Relaxed crystal structures

Mn2N3 (Cmc21), relaxed in r2SCAN:
{"group": "Cmc2_1", "cell": {"a": 9.438, "b": 5.683, "c": 5.045}, "sites": [["Mn", "8b", 0.1707, 0.8419, 0.015], ["N", "8b", 0.2105, 0.8744, 0.3658], ["N", "4a", 0, 0.2411, 0.4571]]}

MnN2 (P-4m2), relaxed in r2SCAN:
{"group": "P-4m2", "cell": {"a": 2.893, "c": 4.514}, "sites": [["Mn", "1a", 0, 0, 0], ["N", "2g", 0, 0.5, 0.2041]]}

MnN2 (Fd-3m), relaxed in r2SCAN:
{"group": "Fd-3m", "origin": 2, "cell": {"a": 7.759}, "sites": [["Mn", "8a", 0.125, 0.125, 0.125], ["N", "16c", 0, 0, 0]]}

Mn2N3 (P-3m1), relaxed in r2SCAN:
{"group": "P-3m1", "cell": {"a": 2.989, "c": 7.526}, "sites": [["Mn", "2c", 0, 0, 0.2218], ["N", "1a", 0, 0, 0], ["N", "2d", "1/3", "2/3", 0.2968]]}

Mn2N3 (Pbca), relaxed in r2SCAN:
{"group": "Pbca", "cell": {"a": 9.318, "b": 5.523, "c": 5.112}, "sites": [["Mn", "8c", 0.171, 0.085, 0.0497], ["N", "8c", 0.2078, 0.1263, 0.3947], ["N", "4a", 0, 0, 0]]}

LiMn2N3 (R-3m), relaxed in r2SCAN:
{"group": "R-3m", "cell": {"a": 2.992, "c": 23.535}, "sites": [["Li", "3a", 0, 0, 0], ["Mn", "6c", 0, 0, 0.4279], ["N", "3b", 0, 0, 0.5], ["N", "6c", 0, 0, 0.2712]]}

NaMn6N9 (P-62m), relaxed in r2SCAN:
{"group": "P-62m", "cell": {"a": 5.171, "c": 8.62}, "sites": [["Na", "1b", 0, 0, 0.5], ["Mn", "6i", 0.3384, 0, 0.194], ["N", "3f", 0.3373, 0, 0], ["N", "6i", 0.6724, 0, 0.2669]]}

CaMn2N3 (P2/c), relaxed in r2SCAN:
{"group": "P2/c", "cell": {"a": 8.565, "b": 3.165, "c": 5.536, "beta": 102.55}, "sites": [["Ca", "2e", 0, 0.2468, 0.25], ["Mn", "4g", 0.2962, 0.2648, 0.6832], ["N", "2f", 0.5, 0.7176, 0.25], ["N", "4g", 0.1933, 0.246, 0.982]]}

LiMn8N12 (P-6m2), relaxed in r2SCAN:
{"group": "P-6m2", "cell": {"a": 5.979, "c": 7.964}, "sites": [["Li", "1b", 0, 0, 0.5], ["Mn", "6n", 0.1673, 0.8327, 0.2098], ["Mn", "2i", "2/3", "1/3", 0.2141], ["N", "3j", 0.1674, 0.8326, 0], ["N", "1e", "2/3", "1/3", 0], ["N", "6n", 0.8398, 0.1602, 0.2889], ["N", "2h", "1/3", "2/3", 0.2816]]}
